Relaxed structures: Pna21 MgSiN2(100) on P42/mnm SnO2(100)

1 cell of MgSiN2(100) on 2 of SnO2(100), with [001] along [010]; the film is strained by −0.5% and −4.5% in the plane and +1.5% along its normal. The learned potential PET-MAD placed the film on the substrate, for up to three pairs of terminations. DFT then relaxed up to 6 Å on each side of the interface, with the rest of the substrate held and the rest of the film rigid, and the same atoms of each slab alone.

The strained slab of Pna21 MgSiN2(100) alone (14 Mg, 28 N and 14 Si atoms), relaxed in r2SCAN+rVV10:
56
Lattice="0 4.7519 0 -6.4097 0 0 0 0 30.24" pbc="T T F"
N -5.798 0.596 6.52
Mg -5.93 2.64 6.53
N -2.9 0.857 6.835
Si -2.774 2.456 7.114
Si -4.424 0.239 7.404
N -4.183 3.262 7.378
Mg -1.073 0.289 7.489
N -1.293 2.996 7.699
N -4.496 0.599 9.187
Si -1.11 2.569 9.428
Mg -4.345 2.681 9.367
N -0.94 0.873 9.497
Si -5.905 0.217 10.143
N -6.113 3.262 10.067
Mg -2.742 0.304 10.224
N -2.529 2.986 10.363
N -5.731 0.611 11.855
Mg -5.948 2.68 11.991
Si -2.712 2.585 12.074
N -2.902 0.885 12.179
N -4.147 3.257 12.721
Si -4.332 0.208 12.827
Mg -1.096 0.303 12.904
N -1.308 2.992 13.041
N -4.514 0.615 14.527
Si -1.127 2.584 14.742
Mg -4.299 2.677 14.664
N -0.943 0.881 14.848
N -6.106 3.259 15.389
Si -5.917 0.208 15.495
Mg -2.744 0.304 15.578
N -2.526 2.987 15.713
N -5.731 0.611 17.196
Mg -5.948 2.68 17.331
Si -2.712 2.585 17.414
N -2.902 0.885 17.519
N -4.147 3.257 18.062
Si -4.332 0.208 18.168
Mg -1.096 0.303 18.245
N -1.308 2.992 18.382
N -4.519 0.612 19.874
Mg -4.303 2.676 20.01
Si -1.138 2.596 20.089
N -0.932 0.89 20.168
N -6.104 3.25 20.735
Si -5.937 0.191 20.804
Mg -2.702 0.308 20.86
N -2.549 2.975 21.044
N -5.755 0.615 22.537
Mg -5.976 2.667 22.741
Si -2.622 2.615 22.826
N -2.865 0.885 22.854
Si -4.271 0.078 23.114
N -4.146 3.231 23.399
Mg -1.12 0.259 23.696
N -1.251 2.969 23.709
